Relaxed structures from a DFT study of these cases:
- isopropoxodimethylaluminium adsorbed on a full inhibitor layer of acetic acid (bound by AcOH + OH* → C2H3O2* + H2O; 5.4 per nm²) on amorphous Al2O3 with 7.2 OH per nm²
- the reaction [C2H3O2]* + AlMe2(OiPr) → Me* + [C2H3O2]AlMe(OiPr)* (AlMe2(OiPr) = isopropoxodimethylaluminium) at a full inhibitor layer of acetic acid (bound by AcOH + OH* → C2H3O2* + H2O; 5.4 per nm²) on amorphous Al2O3 with 7.2 OH per nm²
- the reaction O-H* + AlMe2(OiPr) → O-AlMe2* + iPrOH (AlMe2(OiPr) = isopropoxodimethylaluminium) at a full inhibitor layer of acetic acid (bound by AcOH + OH* → C2H3O2* + H2O; 5.4 per nm²) on amorphous Al2O3 with 7.2 OH per nm²
- isopropoxodimethylaluminium adsorbed on a full inhibitor layer of acetic acid (bound by AcOH + OH* → C2H3O2* + H2O; 5.4 per nm²), less one molecule per cell, on amorphous Al2O3 with 7.2 OH per nm²
- the reaction O-H* + AlMe2(OiPr) → O-AlMe(OiPr)* + CH4 (AlMe2(OiPr) = isopropoxodimethylaluminium) at a full inhibitor layer of acetic acid (bound by AcOH + OH* → C2H3O2* + H2O; 5.4 per nm²), less one molecule per cell, on amorphous Al2O3 with 7.2 OH per nm²
- the reaction O-H* + AlMe2(OiPr) → O-AlMe2* + iPrOH (AlMe2(OiPr) = isopropoxodimethylaluminium) at a full inhibitor layer of acetic acid (bound by AcOH + OH* → C2H3O2* + H2O; 5.4 per nm²), less one molecule per cell, on amorphous Al2O3 with 7.2 OH per nm²
- the reaction [C2H3O2]* + AlMe2(OiPr) → Me* + [C2H3O2]AlMe(OiPr)* (AlMe2(OiPr) = isopropoxodimethylaluminium) at a full inhibitor layer of acetic acid (bound by AcOH + OH* → C2H3O2* + H2O; 5.4 per nm²), less one molecule per cell, on amorphous Al2O3 with 7.2 OH per nm²

They can include metastable forms and reference structures, such as a clean host or a free molecule. Learned potentials proposed many of the starting structures, and made any amorphous part.

A slab (Al37C17H39O68), relaxed in r2SCAN+rVV10 with the first 52 atoms held:
161
Lattice="10.3634 0 0 -0.0736 10.699 0 0 0 32.5" pbc="T T F"
H 0.559 4.656 6
H 9.607 0.713 6.199
H 5.632 10.403 6.731
O 0.467 5.129 6.829
O 9.748 10.666 6.761
H 9.216 6.821 7.071
O 5.081 10.394 7.52
H 5.85 3.325 7.611
H 1.074 0.032 7.696
O 8.667 6.339 7.703
O 9.895 2.857 7.856
O 7.309 9.059 7.923
O 7.394 1.112 8.008
O 5.21 2.731 8.013
O 2.407 3.369 8.13
Al 9.449 4.684 8.081
Al 1.776 5.05 8.104
O 2.843 6.349 8.106
Al 8.641 10.293 8.097
O 1.708 0.529 8.281
Al 1.059 2.227 8.485
Al 5.694 1.061 8.626
O 7.882 4.029 8.639
O 9.609 8.793 8.656
Al 8.473 2.212 8.85
Al 5.698 9.097 8.78
Al 8.071 7.672 8.858
O 3.776 9.044 9.201
Al 3.864 3.176 9.336
O 0.419 4.942 9.326
O 9.387 0.712 9.424
Al 3.141 7.388 9.432
O 4.031 1.361 9.509
O 6.329 7.542 9.528
Al 2.936 10.63 9.5
O 5.972 10.427 9.972
Al 6.879 4.149 10.114
O 0.801 2.328 10.245
O 5.134 4.168 10.174
Al 10.305 8.272 10.16
O 1.593 7.613 10.329
O 9.011 7.104 10.36
O 7.605 2.534 10.503
O 2.728 4.054 10.619
Al 0.226 0.58 10.739
O 4.096 6.629 10.674
Al 0.954 4.024 10.781
O 1.936 10.629 10.955
O 7.274 5.504 11.122
Al 5.875 6.843 11.183
O 9.971 9.604 11.252
Al 4.009 4.947 11.604
Al 5.9 10.139 11.631
Al 8.88 5.897 11.651
O 10.034 4.528 11.9
Al 8.068 1.886 12.093
Al 1.989 7.288 12.131
O 6.399 8.491 12.146
O 9.744 1.268 12.258
O 6.882 0.647 12.543
O 2.445 5.654 12.592
O 5.274 5.945 12.625
O 4.451 10.579 12.583
O 4.59 3.566 12.729
Al 2.582 10.453 12.697
O 0.344 7.556 12.8
Al 10.069 9.206 12.922
O 2.876 8.576 13.036
O 7.711 3.212 13.192
O 2.371 1.477 13.278
O 8.582 5.951 13.384
O 0.907 10.259 13.591
Al 0.501 1.299 13.73
Al 6.073 3.489 13.761
Al 9.527 4.349 13.768
Al 5.591 0.463 13.936
Al 3.538 2.65 13.86
Al 6.943 8.591 13.891
O 8.712 8.665 13.898
O 0.201 2.949 14.235
Al 5.089 6.115 14.321
Al 2.134 5.298 14.368
Al 9.68 7.009 14.361
O 5.198 2.041 14.522
O 0.411 5.592 14.559
O 5.504 7.823 14.62
Al 3.67 8.288 14.625
O 2.895 3.856 14.845
O 6.749 10.179 14.783
O 3.439 6.499 14.856
O 6.124 4.849 15.006
O 3.977 10.082 15.063
O 9.595 0.963 15.314
O 8.729 4.037 15.46
O 0.233 8.189 15.64
O 8.234 6.843 15.681
Al 8.177 0.036 15.795
Al 9.829 2.726 15.904
Al 7.596 5.197 15.988
C 3.651 0.019 16.206
O 2.758 0.826 16.183
O 2.374 8.228 16.257
H 8.316 7.474 16.413
C 1.111 8.634 16.372
O 7.296 1.217 16.861
O 0.829 3.492 16.851
H 3.712 3.509 16.943
O 1.86 5.433 16.985
H 5.339 7.373 17.039
O 8.162 9.371 16.978
H 0.233 10.417 17.086
H 4.998 5.656 17.183
H 5.434 0.136 17.311
H 5.145 2.555 17.279
C 4.378 10.368 17.418
C 1.346 4.392 17.536
Al 2.829 6.85 17.522
H 4.537 9.294 17.491
C 0.816 9.582 17.467
O 8.994 2.444 17.602
C 4.753 6.636 17.594
C 4.317 3.087 17.743
C 7.887 1.887 17.786
O 7.351 5.04 17.754
H 1.722 9.936 17.941
O 9.367 5.94 18.124
H 0.223 9.047 18.206
H 3.971 0.052 18.315
H 3.718 2.389 18.325
C 8.147 9.516 18.293
H 4.708 3.871 18.391
H 7.13 7.606 18.447
C 8.342 5.419 18.538
H 5.126 6.637 18.621
O 8.674 10.45 18.87
C 1.407 4.255 19.022
O 2.098 7.376 18.99
C 7.187 2.055 19.09
H 6.722 3.04 19.096
C 7.41 8.456 19.058
H 6.418 1.298 19.217
H 0.907 3.342 19.334
H 2.449 4.243 19.345
H 0.939 5.137 19.458
H 6.497 8.908 19.456
H 7.914 1.991 19.894
H 8.015 8.144 19.908
H 3.573 8.536 19.863
C 8.126 5.178 20.008
C 2.701 7.917 20.144
H 8.544 4.201 20.258
H 7.069 5.175 20.271
H 1.381 9.642 20.253
H 3.893 6.148 20.532
H 8.668 5.926 20.582
C 1.698 8.802 20.871
C 3.193 6.801 21.059
H 0.811 8.213 21.119
H 2.347 6.195 21.392
H 2.123 9.197 21.796
H 3.696 7.206 21.94

A slab (Al36C12H26O67), relaxed in r2SCAN+rVV10 with the first 52 atoms held:
141
Lattice="10.3634 0 0 -0.0736 10.699 0 0 0 27.5" pbc="T T F"
H 0.559 4.656 6
H 9.607 0.713 6.199
H 5.632 10.403 6.731
O 0.467 5.129 6.829
O 9.748 10.666 6.761
H 9.216 6.821 7.071
O 5.081 10.394 7.52
H 5.85 3.325 7.611
H 1.074 0.032 7.696
O 8.667 6.339 7.703
O 9.895 2.857 7.856
O 7.309 9.059 7.923
O 7.394 1.112 8.008
O 5.21 2.731 8.013
O 2.407 3.369 8.13
Al 9.449 4.684 8.081
Al 1.776 5.05 8.104
O 2.843 6.349 8.106
Al 8.641 10.293 8.097
O 1.708 0.529 8.281
Al 1.059 2.227 8.485
Al 5.694 1.061 8.626
O 7.882 4.029 8.639
O 9.609 8.793 8.656
Al 8.473 2.212 8.85
Al 5.698 9.097 8.78
Al 8.071 7.672 8.858
O 3.776 9.044 9.201
Al 3.864 3.176 9.336
O 0.419 4.942 9.326
O 9.387 0.712 9.424
Al 3.141 7.388 9.432
O 4.031 1.361 9.509
O 6.329 7.542 9.528
Al 2.936 10.63 9.5
O 5.972 10.427 9.972
Al 6.879 4.149 10.114
O 0.801 2.328 10.245
O 5.134 4.168 10.174
Al 10.305 8.272 10.16
O 1.593 7.613 10.329
O 9.011 7.104 10.36
O 7.605 2.534 10.503
O 2.728 4.054 10.619
Al 0.226 0.58 10.739
O 4.096 6.629 10.674
Al 0.954 4.024 10.781
O 1.936 10.629 10.955
O 7.274 5.504 11.122
Al 5.875 6.843 11.183
O 9.971 9.604 11.252
Al 4.009 4.947 11.604
Al 5.898 10.151 11.624
Al 8.889 5.901 11.667
O 10.041 4.528 11.907
Al 8.079 1.897 12.084
Al 2.012 7.331 12.115
O 6.413 8.5 12.117
O 9.743 1.279 12.241
O 6.913 0.645 12.517
O 2.44 5.676 12.555
O 5.284 5.944 12.628
O 4.464 10.631 12.569
Al 2.582 10.482 12.677
O 0.362 7.52 12.784
O 4.426 3.642 12.891
Al 10.08 9.16 12.932
O 2.912 8.62 13.014
O 7.719 3.256 13.15
O 2.347 1.495 13.294
O 8.604 5.943 13.411
O 0.898 10.257 13.567
Al 0.457 1.281 13.724
Al 6.064 3.559 13.693
Al 9.476 4.316 13.785
Al 6.955 8.611 13.847
Al 5.659 0.482 13.923
O 8.729 8.592 13.937
Al 3.561 2.519 14.065
O 0.152 2.926 14.244
Al 2.134 5.395 14.281
Al 5.1 6.178 14.339
Al 9.703 6.972 14.43
O 5.347 2.088 14.47
O 0.437 5.54 14.616
O 5.494 7.888 14.575
Al 3.676 8.355 14.642
O 6.814 10.172 14.741
O 3.423 6.515 14.832
O 6.115 4.868 14.932
O 2.725 3.843 14.954
O 4.171 10.264 15.07
O 9.561 0.921 15.286
O 8.694 4.024 15.504
H 2.111 3.478 15.643
O 0.402 8.029 15.567
O 3.298 1.428 15.819
Al 8.126 10.66 15.821
Al 9.759 2.653 15.919
O 8.402 6.707 15.852
Al 7.509 5.17 16.009
O 2.484 8.661 15.976
C 3.795 0.331 16.063
H 8.234 7.524 16.359
C 1.314 8.347 16.354
O 0.925 3.037 16.793
O 7.23 1.033 16.92
O 8.299 9.226 16.9
O 5.594 6.541 17.12
H 0.066 5.428 17.446
C 3.989 10.612 17.465
O 8.847 2.406 17.571
H 4.081 9.535 17.569
H 5.029 0.368 17.71
O 6.925 4.867 17.682
C 7.753 1.836 17.774
C 1.054 8.437 17.823
C 1.291 3.734 17.861
C 5.9 5.652 17.919
H 3.311 0.335 18.13
H 0.227 7.792 18.106
H 0.785 9.469 18.066
C 8.422 9.33 18.22
C 0.32 4.8 18.305
O 2.366 3.56 18.4
H 1.953 8.177 18.379
H 9.756 4.337 18.644
H 8.335 7.202 18.564
H 5.983 2.402 18.782
O 8.872 10.319 18.764
H 4.344 4.661 18.947
H 6.85 8.073 18.879
C 6.995 2.08 19.032
C 7.937 8.129 18.981
H 0.758 5.395 19.103
C 5.13 5.391 19.172
H 4.641 6.304 19.507
H 6.931 1.138 19.579
H 7.486 2.834 19.638
H 5.77 4.982 19.952
H 8.208 8.217 20.03

A slab (Al37C17H39O68), relaxed in r2SCAN+rVV10 with the first 52 atoms held:
161
Lattice="10.3634 0 0 -0.0736 10.699 0 0 0 32.5" pbc="T T F"
H 0.559 4.656 6
H 9.607 0.713 6.199
H 5.632 10.403 6.731
O 0.467 5.129 6.829
O 9.748 10.666 6.761
H 9.216 6.821 7.071
O 5.081 10.394 7.52
H 5.85 3.325 7.611
H 1.074 0.032 7.696
O 8.667 6.339 7.703
O 9.895 2.857 7.856
O 7.309 9.059 7.923
O 7.394 1.112 8.008
O 5.21 2.731 8.013
O 2.407 3.369 8.13
Al 9.449 4.684 8.081
Al 1.776 5.05 8.104
O 2.843 6.349 8.106
Al 8.641 10.293 8.097
O 1.708 0.529 8.281
Al 1.059 2.227 8.485
Al 5.694 1.061 8.626
O 7.882 4.029 8.639
O 9.609 8.793 8.656
Al 8.473 2.212 8.85
Al 5.698 9.097 8.78
Al 8.071 7.672 8.858
O 3.776 9.044 9.201
Al 3.864 3.176 9.336
O 0.419 4.942 9.326
O 9.387 0.712 9.424
Al 3.141 7.388 9.432
O 4.031 1.361 9.509
O 6.329 7.542 9.528
Al 2.936 10.63 9.5
O 5.972 10.427 9.972
Al 6.879 4.149 10.114
O 0.801 2.328 10.245
O 5.134 4.168 10.174
Al 10.305 8.272 10.16
O 1.593 7.613 10.329
O 9.011 7.104 10.36
O 7.605 2.534 10.503
O 2.728 4.054 10.619
Al 0.226 0.58 10.739
O 4.096 6.629 10.674
Al 0.954 4.024 10.781
O 1.936 10.629 10.955
O 7.274 5.504 11.122
Al 5.875 6.843 11.183
O 9.971 9.604 11.252
Al 4.009 4.947 11.604
Al 5.904 10.096 11.616
Al 8.891 5.915 11.671
O 10.023 4.518 11.915
Al 8.114 1.88 12.063
Al 1.954 7.371 12.095
O 6.389 8.45 12.118
O 9.779 1.287 12.242
O 6.992 0.566 12.478
O 2.387 5.73 12.463
O 5.288 5.93 12.592
O 0.274 7.492 12.725
O 4.501 10.542 12.656
Al 2.581 10.461 12.771
Al 10.009 9.131 12.926
O 4.432 3.692 13.027
O 7.76 3.24 13.138
O 2.855 8.586 13.082
O 8.506 5.946 13.399
O 0.845 10.208 13.544
O 2.422 1.379 13.605
Al 6.098 3.521 13.711
Al 5.769 0.483 13.844
Al 0.448 1.204 13.765
Al 9.369 4.303 13.774
Al 6.865 8.499 13.856
O 8.651 8.58 13.957
Al 2.01 5.434 14.153
O 0.036 2.853 14.277
Al 5.047 6.048 14.286
O 5.502 2.021 14.433
Al 3.592 2.603 14.377
Al 9.597 6.95 14.441
O 2.272 3.801 14.547
H 1.361 3.381 14.558
O 0.321 5.53 14.565
O 5.44 7.751 14.612
Al 3.601 8.211 14.697
O 3.384 6.367 14.79
O 6.687 10.052 14.762
O 6.126 4.833 14.941
O 9.39 0.831 15.208
O 3.907 10.003 15.319
O 0.383 8.034 15.439
O 8.628 4.006 15.516
Al 8.053 10.488 15.796
Al 9.536 2.53 15.867
O 8.389 6.651 15.9
Al 7.444 5.149 16.086
O 2.451 8.211 16.162
C 1.241 7.9 16.347
C 3.934 2.829 16.379
H 4.304 3.864 16.438
H 8.203 7.479 16.391
C 3.803 10.162 16.596
H 4.705 2.203 16.841
O 0.707 2.555 16.856
O 8.295 9.083 16.891
O 7.196 0.763 17.038
H 3.034 2.804 16.991
H 5.387 8.758 16.975
O 2.973 0.188 17.082
O 5.85 6.376 17.188
O 8.684 2.322 17.516
C 4.767 9.476 17.504
H 10.269 6.903 17.671
C 0.873 7.395 17.696
O 7.022 4.643 17.804
C 7.749 1.568 17.859
H 5.404 10.244 17.946
C 6.055 5.481 18.025
H 1.65 6.713 18.04
C 0.817 2.708 18.102
H 10.105 4.562 18.094
C 8.577 9.249 18.181
H 4.202 8.982 18.298
H 0.875 8.249 18.385
O 9.192 10.21 18.596
H 8.307 7.18 18.717
Al 2.624 0.557 18.845
O 1.364 1.844 18.84
C 0.363 3.97 18.76
H 1.258 4.538 19.03
H 4.513 4.486 19.031
H 6.93 8.217 19.026
C 8.021 8.172 19.071
C 5.217 5.298 19.244
C 7.283 1.649 19.266
H 4.576 2.134 19.393
H 6.725 2.579 19.384
H 6.653 0.809 19.532
H 4.658 6.204 19.464
O 1.97 9.759 19.476
H 10.194 3.738 19.681
C 4.002 1.389 19.944
H 8.158 1.689 19.913
H 5.824 4.996 20.097
H 8.362 8.317 20.092
H 4.705 0.696 20.413
H 2.792 7.433 20.42
H 0.351 8.025 20.746
H 4.043 8.649 20.742
H 3.495 1.919 20.759
C 2.012 9.391 20.839
C 3.052 8.297 21.039
H 10.256 9.703 21.063
C 0.633 8.933 21.287
H 2.304 10.255 21.459
H 3.1 7.973 22.081
H 0.618 8.714 22.357

A slab (Al37C15H37O67), relaxed in r2SCAN+rVV10 with the first 52 atoms held:
156
Lattice="10.3634 0 0 -0.0736 10.699 0 0 0 30" pbc="T T F"
H 0.559 4.656 6
H 9.607 0.713 6.199
H 5.632 10.403 6.731
O 0.467 5.129 6.829
O 9.748 10.666 6.761
H 9.216 6.821 7.071
O 5.081 10.394 7.52
H 5.85 3.325 7.611
H 1.074 0.032 7.696
O 8.667 6.339 7.703
O 9.895 2.857 7.856
O 7.309 9.059 7.923
O 7.394 1.112 8.008
O 5.21 2.731 8.013
O 2.407 3.369 8.13
Al 9.449 4.684 8.081
Al 1.776 5.05 8.104
O 2.843 6.349 8.106
Al 8.641 10.293 8.097
O 1.708 0.529 8.281
Al 1.059 2.227 8.485
Al 5.694 1.061 8.626
O 7.882 4.029 8.639
O 9.609 8.793 8.656
Al 8.473 2.212 8.85
Al 5.698 9.097 8.78
Al 8.071 7.672 8.858
O 3.776 9.044 9.201
Al 3.864 3.176 9.336
O 0.419 4.942 9.326
O 9.387 0.712 9.424
Al 3.141 7.388 9.432
O 4.031 1.361 9.509
O 6.329 7.542 9.528
Al 2.936 10.63 9.5
O 5.972 10.427 9.972
Al 6.879 4.149 10.114
O 0.801 2.328 10.245
O 5.134 4.168 10.174
Al 10.305 8.272 10.16
O 1.593 7.613 10.329
O 9.011 7.104 10.36
O 7.605 2.534 10.503
O 2.728 4.054 10.619
Al 0.226 0.58 10.739
O 4.096 6.629 10.674
Al 0.954 4.024 10.781
O 1.936 10.629 10.955
O 7.274 5.504 11.122
Al 5.875 6.843 11.183
O 9.971 9.604 11.252
Al 4.009 4.947 11.604
Al 5.891 10.172 11.634
Al 8.89 5.902 11.677
O 10.042 4.509 11.929
Al 8.072 1.859 12.104
Al 1.98 7.299 12.101
O 6.37 8.488 12.118
O 9.758 1.263 12.297
O 4.41 10.605 12.5
O 6.84 0.681 12.557
O 2.435 5.659 12.559
O 5.281 5.941 12.618
Al 2.569 10.402 12.671
O 4.524 3.638 12.807
O 0.313 7.488 12.757
Al 10.045 9.145 12.92
O 2.891 8.536 13.006
O 2.339 1.44 13.23
O 7.711 3.204 13.211
O 8.575 5.913 13.423
O 0.9 10.178 13.579
Al 3.511 2.58 13.773
Al 6.063 3.454 13.772
Al 9.486 4.296 13.795
Al 6.908 8.541 13.836
Al 0.485 1.178 13.871
O 8.689 8.588 13.917
Al 5.435 0.379 14.001
Al 2.112 5.407 14.293
Al 5.087 6.117 14.309
O 0.178 2.879 14.359
Al 9.678 6.974 14.424
O 5.116 2.036 14.505
O 0.405 5.522 14.589
O 5.498 7.787 14.645
H 1.537 3.327 14.698
O 2.506 3.717 14.715
Al 3.64 8.314 14.658
O 6.673 10.084 14.688
O 3.436 6.431 14.864
O 4.025 10.13 14.937
O 6.08 4.818 15.005
O 9.334 0.877 15.217
O 8.695 4.004 15.494
H 3.338 10.585 15.456
O 0.35 8.022 15.576
O 1.748 0.996 15.756
O 8.307 6.752 15.792
Al 7.952 10.577 15.767
Al 9.555 2.524 15.952
Al 7.548 5.169 15.988
O 2.463 8.543 16.032
H 8.242 7.521 16.393
C 1.247 8.423 16.358
O 6.953 0.927 16.789
C 1.624 1.652 16.816
O 8.16 9.209 16.917
O 0.638 2.436 17.047
H 1.293 5.787 17.029
O 8.445 2.405 17.5
H 3.391 0.784 17.671
C 7.389 1.751 17.661
O 7.029 5.082 17.717
C 0.888 8.837 17.744
H 0.325 9.771 17.693
H 2.386 4.625 17.751
C 2.659 1.558 17.893
H 3.16 2.526 17.975
C 1.783 5.51 17.971
H 2.481 6.317 18.219
H 0.255 8.088 18.221
C 8.184 9.428 18.232
O 9.145 5.172 18.313
H 1.785 8.989 18.339
H 6.967 7.679 18.549
C 7.938 5.108 18.631
O 8.611 10.464 18.707
H 6.028 2.904 18.795
H 2.172 1.372 18.851
C 6.566 1.957 18.887
H 5.851 1.149 19.004
C 7.692 8.297 19.075
Al 0.384 5.206 19.328
H 8.564 7.694 19.366
H 7.224 2.009 19.751
H -0.017 2.699 19.801
H 7.264 8.693 19.994
C 7.511 5.068 20.057
H 6.436 5.192 20.155
O -0.03 6.668 20.22
C 0.392 3.537 20.377
H 7.818 4.108 20.474
H 1.752 7.671 20.469
H 10.23 9.305 20.512
H 8.062 5.831 20.61
H 1.41 3.247 20.662
C 0.832 7.431 21.032
H 10.189 3.606 21.312
C 0.149 8.738 21.402
H 1.742 5.718 22.007
H 9.602 8.529 21.971
H 0.799 9.365 22.015
C 1.237 6.648 22.277
H 0.347 6.391 22.856
H 1.908 7.232 22.911

A slab (Al37C15H37O67), relaxed in r2SCAN+rVV10 with the first 52 atoms held:
156
Lattice="10.3634 0 0 -0.0736 10.699 0 0 0 30" pbc="T T F"
H 0.559 4.656 6
H 9.607 0.713 6.199
H 5.632 10.403 6.731
O 0.467 5.129 6.829
O 9.748 10.666 6.761
H 9.216 6.821 7.071
O 5.081 10.394 7.52
H 5.85 3.325 7.611
H 1.074 0.032 7.696
O 8.667 6.339 7.703
O 9.895 2.857 7.856
O 7.309 9.059 7.923
O 7.394 1.112 8.008
O 5.21 2.731 8.013
O 2.407 3.369 8.13
Al 9.449 4.684 8.081
Al 1.776 5.05 8.104
O 2.843 6.349 8.106
Al 8.641 10.293 8.097
O 1.708 0.529 8.281
Al 1.059 2.227 8.485
Al 5.694 1.061 8.626
O 7.882 4.029 8.639
O 9.609 8.793 8.656
Al 8.473 2.212 8.85
Al 5.698 9.097 8.78
Al 8.071 7.672 8.858
O 3.776 9.044 9.201
Al 3.864 3.176 9.336
O 0.419 4.942 9.326
O 9.387 0.712 9.424
Al 3.141 7.388 9.432
O 4.031 1.361 9.509
O 6.329 7.542 9.528
Al 2.936 10.63 9.5
O 5.972 10.427 9.972
Al 6.879 4.149 10.114
O 0.801 2.328 10.245
O 5.134 4.168 10.174
Al 10.305 8.272 10.16
O 1.593 7.613 10.329
O 9.011 7.104 10.36
O 7.605 2.534 10.503
O 2.728 4.054 10.619
Al 0.226 0.58 10.739
O 4.096 6.629 10.674
Al 0.954 4.024 10.781
O 1.936 10.629 10.955
O 7.274 5.504 11.122
Al 5.875 6.843 11.183
O 9.971 9.604 11.252
Al 4.009 4.947 11.604
Al 5.895 10.166 11.637
Al 8.891 5.908 11.686
O 10.041 4.511 11.931
Al 8.068 1.857 12.1
Al 1.975 7.301 12.101
O 6.374 8.486 12.134
O 9.756 1.271 12.282
O 4.41 10.592 12.505
O 6.844 0.673 12.562
O 2.435 5.661 12.551
O 5.272 5.944 12.619
O 0.302 7.473 12.745
Al 2.566 10.396 12.672
O 4.527 3.625 12.789
Al 10.045 9.132 12.92
O 2.879 8.53 13.027
O 2.337 1.436 13.219
O 7.717 3.2 13.21
O 8.568 5.905 13.435
O 0.895 10.179 13.568
Al 0.477 1.182 13.829
Al 3.51 2.576 13.764
Al 6.06 3.442 13.756
Al 9.483 4.289 13.799
Al 6.911 8.544 13.86
O 8.691 8.585 13.926
Al 5.42 0.369 14.01
O 0.216 2.888 14.336
Al 2.107 5.403 14.275
Al 5.081 6.115 14.309
Al 9.668 6.964 14.447
O 5.11 2.029 14.497
O 0.406 5.511 14.595
H 1.533 3.327 14.658
O 2.515 3.721 14.698
O 5.493 7.785 14.66
Al 3.625 8.316 14.687
O 6.67 10.095 14.712
O 3.426 6.424 14.875
O 6.077 4.803 14.976
O 4.013 10.128 14.954
O 9.387 0.899 15.17
O 8.705 3.954 15.515
O 0.414 7.994 15.54
H 3.324 10.599 15.464
Al 7.977 10.647 15.726
O 1.856 1.004 15.79
O 8.35 6.701 15.802
Al 9.648 2.52 15.96
Al 7.536 5.125 15.972
O 2.489 8.519 16.113
C 1.271 8.311 16.403
H 8.548 7.006 16.716
O 7.019 1.034 16.768
C 1.772 1.751 16.791
O 0.768 2.52 17.002
O 8.349 9.432 16.953
H 6.218 8.087 17.281
H 3.712 1.186 17.528
O 8.634 2.326 17.552
C 7.483 1.835 17.659
O 6.987 5.108 17.659
C 2.855 1.79 17.821
C 0.869 8.506 17.825
H 0.366 9.473 17.908
H 5.688 9.638 17.929
H 3.158 2.826 17.979
H 0.141 7.756 18.132
C 6.357 8.789 18.102
C 7.752 9.322 18.101
H 5.733 2.686 18.429
O 8.436 6.62 18.453
H 1.741 8.499 18.475
C 7.547 5.789 18.636
H 2.456 1.428 18.77
C 6.611 2.16 18.81
H 6.099 8.354 19.064
O 8.339 9.696 19.126
H 6.27 1.244 19.306
H 7.135 2.786 19.523
H 3.881 9.903 19.534
H 6.05 5.036 19.989
C 7.033 5.499 20.011
H 9.139 1.603 20.306
H 7.734 4.816 20.501
H 7.031 6.415 20.599
C 3.801 10.099 20.606
H 3.713 0.473 20.746
O 6.164 10.381 20.772
Al 7.882 10.07 20.943
H 2.93 9.565 20.993
C 9.016 1.005 21.216
H 5.211 8.594 21.184
C 5.077 9.685 21.327
H 9.014 7.786 21.41
H 10.027 0.769 21.567
H 8.572 1.66 21.974
C 8.336 8.445 21.963
H 7.469 7.842 22.252
C 4.971 9.948 22.823
H 8.847 8.703 22.896
H 4.903 0.318 22.997
H 4.13 9.408 23.264
H 5.884 9.636 23.332

A slab (Al37C15H37O67), relaxed in r2SCAN+rVV10 with the first 52 atoms held:
156
Lattice="10.3634 0 0 -0.0736 10.699 0 0 0 30" pbc="T T F"
H 0.559 4.656 6
H 9.607 0.713 6.199
H 5.632 10.403 6.731
O 0.467 5.129 6.829
O 9.748 10.666 6.761
H 9.216 6.821 7.071
O 5.081 10.394 7.52
H 5.85 3.325 7.611
H 1.074 0.032 7.696
O 8.667 6.339 7.703
O 9.895 2.857 7.856
O 7.309 9.059 7.923
O 7.394 1.112 8.008
O 5.21 2.731 8.013
O 2.407 3.369 8.13
Al 9.449 4.684 8.081
Al 1.776 5.05 8.104
O 2.843 6.349 8.106
Al 8.641 10.293 8.097
O 1.708 0.529 8.281
Al 1.059 2.227 8.485
Al 5.694 1.061 8.626
O 7.882 4.029 8.639
O 9.609 8.793 8.656
Al 8.473 2.212 8.85
Al 5.698 9.097 8.78
Al 8.071 7.672 8.858
O 3.776 9.044 9.201
Al 3.864 3.176 9.336
O 0.419 4.942 9.326
O 9.387 0.712 9.424
Al 3.141 7.388 9.432
O 4.031 1.361 9.509
O 6.329 7.542 9.528
Al 2.936 10.63 9.5
O 5.972 10.427 9.972
Al 6.879 4.149 10.114
O 0.801 2.328 10.245
O 5.134 4.168 10.174
Al 10.305 8.272 10.16
O 1.593 7.613 10.329
O 9.011 7.104 10.36
O 7.605 2.534 10.503
O 2.728 4.054 10.619
Al 0.226 0.58 10.739
O 4.096 6.629 10.674
Al 0.954 4.024 10.781
O 1.936 10.629 10.955
O 7.274 5.504 11.122
Al 5.875 6.843 11.183
O 9.971 9.604 11.252
Al 4.009 4.947 11.604
Al 5.892 10.172 11.633
Al 8.89 5.903 11.678
O 10.04 4.509 11.928
Al 8.073 1.859 12.105
Al 1.978 7.299 12.1
O 6.371 8.489 12.119
O 9.758 1.262 12.298
O 4.409 10.604 12.497
O 6.838 0.683 12.557
O 2.433 5.659 12.557
O 5.28 5.941 12.618
Al 2.569 10.4 12.671
O 4.525 3.636 12.803
O 0.309 7.485 12.753
Al 10.045 9.144 12.92
O 2.889 8.534 13.007
O 2.338 1.439 13.224
O 7.712 3.206 13.21
O 8.572 5.913 13.423
O 0.899 10.175 13.578
Al 3.51 2.579 13.767
Al 6.062 3.455 13.77
Al 9.481 4.293 13.792
Al 6.907 8.541 13.838
Al 0.487 1.175 13.873
O 8.689 8.588 13.921
Al 5.435 0.38 13.999
Al 2.109 5.406 14.289
Al 5.085 6.117 14.307
O 0.177 2.878 14.356
Al 9.676 6.97 14.425
O 5.113 2.036 14.504
O 0.402 5.517 14.586
O 5.496 7.786 14.646
H 1.533 3.327 14.687
O 2.504 3.715 14.707
Al 3.638 8.315 14.658
O 6.671 10.085 14.688
O 3.433 6.43 14.861
O 4.019 10.132 14.932
O 6.078 4.818 15.003
O 9.332 0.877 15.214
O 8.692 4.002 15.494
H 3.337 10.588 15.455
O 0.366 8.009 15.566
O 1.744 1.001 15.742
O 8.308 6.749 15.795
Al 7.951 10.577 15.766
Al 9.555 2.524 15.95
Al 7.544 5.168 15.988
O 2.47 8.54 16.042
H 8.239 7.522 16.392
C 1.254 8.405 16.361
O 6.958 0.929 16.793
C 1.643 1.686 16.789
O 8.162 9.206 16.911
O 0.647 2.448 17.037
H 1.301 5.687 17.047
H 3.549 2.302 17.437
O 8.457 2.4 17.502
C 7.404 1.744 17.669
O 7.015 5.079 17.713
H 0.361 9.754 17.713
C 2.748 1.648 17.799
H 2.401 4.583 17.85
C 0.886 8.797 17.751
H 3.154 0.639 17.872
C 1.775 5.465 18.012
H 2.448 6.298 18.239
H 0.219 8.063 18.203
C 8.193 9.427 18.226
O 9.126 5.171 18.325
H 1.777 8.903 18.365
H 6.968 7.685 18.546
C 7.916 5.109 18.634
O 8.628 10.462 18.696
H 2.409 2.008 18.767
H 6.052 2.882 18.831
C 6.597 1.939 18.907
H 5.886 1.126 19.029
C 7.694 8.303 19.073
Al 0.355 5.192 19.355
H 8.561 7.697 19.372
H 7.267 1.989 19.763
H -0.005 2.677 19.816
H 7.263 8.705 19.988
C 7.477 5.073 20.056
H 6.4 5.191 20.146
O 10.311 6.666 20.231
C 0.334 3.53 20.415
H 7.787 4.119 20.485
H 1.746 7.633 20.5
H 10.261 9.307 20.507
H 8.018 5.843 20.609
H 1.336 3.274 20.781
C 0.813 7.416 21.052
H 10.06 3.583 21.305
C 0.152 8.739 21.403
H 1.674 5.691 22.049
H 9.591 8.553 21.959
H 0.806 9.355 22.025
C 1.183 6.632 22.306
H 0.279 6.395 22.873
H 1.856 7.206 22.948
